Relaxed surfaces of MgInNiPd (F-43m)

Miller indices refer to the conventional cell with roughly a = 6.3 Å. A slab's termination, or an adsorbate's site, needn't be the most stable one. Unless it was free, the lattice is the bulk crystal's, which may come from another functional.

A (110) slab (7 In, 7 Mg, 7 Ni and 7 Pd atoms), relaxed in r2SCAN:
28
Lattice="4.4469 0 0 0 6.2889 0 0 0 27.6807" pbc="T T F"
In 0 3.071 6.982
Mg 0 6.275 7.097
Pd 2.223 4.582 7.33
Ni 2.223 1.711 7.416
Ni 0 4.703 9.347
In 2.223 0.002 9.386
Pd 0 1.597 9.365
Mg 2.223 3.156 9.492
Mg 0 0.011 11.593
Ni 2.223 1.561 11.622
In 0 3.152 11.624
Pd 2.223 4.746 11.623
In 2.223 0.012 13.84
Pd 0 1.567 13.84
Mg 2.223 3.155 13.84
Ni 0 4.742 13.84
Mg 0 0.011 16.088
Ni 2.223 1.561 16.059
In 0 3.152 16.057
Pd 2.223 4.746 16.058
Mg 2.223 3.156 18.189
In 2.223 0.002 18.295
Pd 0 1.597 18.315
Ni 0 4.703 18.333
Ni 2.223 1.711 20.265
Pd 2.223 4.582 20.351
Mg 0 6.275 20.583
In 0 3.071 20.698

A (331) slab (8 In, 8 Mg, 8 Ni and 8 Pd atoms), relaxed in r2SCAN with the first 12 atoms held:
32
Lattice="4.4469 0 0 2.2234 9.6918 0 0 0 25.5214" pbc="T T F"
In 4.447 4.081 10.777
Ni 2.223 2.55 11.138
Mg 4.447 1.02 11.498
Pd 4.447 9.182 11.859
In 2.223 7.651 12.22
Ni 4.447 6.121 12.58
Mg 2.223 4.591 12.941
Pd 4.447 3.061 13.302
In 2.223 1.53 13.662
Ni 0 0 14.023
Mg 4.447 8.162 14.384
Pd 2.223 6.631 14.745
Mg 2.223 9.57 7.332
In 2.223 6.463 7.723
Pd 4.447 8 7.776
Ni 4.447 5.21 8.44
Mg 2.223 3.552 8.474
Pd 4.447 2.066 9.006
In 2.223 0.534 9.306
Ni 2.223 8.634 9.713
Mg 4.447 7.132 10.159
Pd 2.223 5.609 10.396
In 4.447 5.09 15.079
Ni 2.223 3.581 15.437
Mg 4.447 2.003 15.695
Pd 2.223 0.414 16.254
Ni 4.447 7.112 16.68
In 2.223 8.591 16.763
Mg 2.223 5.574 17.34
Pd 4.447 3.944 17.468
Ni 4.447 1.207 17.951
In 2.223 2.503 18.075

A (111) slab (4 In, 4 Mg, 4 Ni and 4 Pd atoms), relaxed in r2SCAN with the first 6 atoms held:
16
Lattice="4.4469 0 0 -2.2234 3.8511 0 0 0 27.9558" pbc="T T F"
Pd 2.223 1.284 11.709
In 0 0 12.616
Ni 0 2.567 13.524
Mg 2.223 1.284 14.432
Pd 0 0 15.339
In 0 2.567 16.247
Mg 0 0 7.256
Pd 0 2.567 8.193
In 2.223 1.284 8.964
Ni 0 0 9.906
Mg 0 2.567 10.834
Ni 2.223 1.284 17.12
Mg 0 0 17.96
Pd 0 2.567 19.047
In 2.223 1.284 20.019
Ni 0 0 20.346

A (221) slab (10 In, 10 Mg, 10 Ni and 10 Pd atoms), relaxed in r2SCAN with the first 16 atoms held:
40
Lattice="4.4469 0 0 0 13.3407 0 0 0 25.3455" pbc="T T F"
Ni 2.223 2.965 10.839
Pd 0 9.635 10.839
Mg 0 1.482 11.363
In 2.223 8.153 11.363
Pd 2.223 0 11.887
Ni 0 6.67 11.887
Mg 2.223 5.188 12.411
In 0 11.858 12.411
Pd 0 3.706 12.935
Ni 2.223 10.376 12.935
In 2.223 2.223 13.459
Mg 0 8.894 13.459
Ni 0 0.741 13.983
Pd 2.223 7.411 13.983
In 0 5.929 14.507
Mg 2.223 12.6 14.507
Mg 0 13.193 7.334
Pd 2.223 11.686 7.95
In 0 10.169 8.076
Mg 2.223 3.69 8.3
Pd 0 2.184 8.836
Ni 2.223 8.998 8.919
Mg 0 7.365 9.122
In 2.223 0.713 9.226
Pd 2.223 5.968 9.828
Ni 0 12.538 9.822
In 0 4.483 10.27
Mg 2.223 11.106 10.422
Ni 2.223 4.46 15.004
Pd 0 11.055 15.145
Mg 0 2.929 15.424
In 2.223 9.574 15.784
Ni 0 8.107 15.866
Pd 2.223 1.425 16.143
Mg 2.223 6.651 16.692
Ni 2.223 11.952 16.787
In 0 13.286 16.777
Pd 0 5.033 17.001
Ni 0 2.359 17.751
In 2.223 3.666 17.755
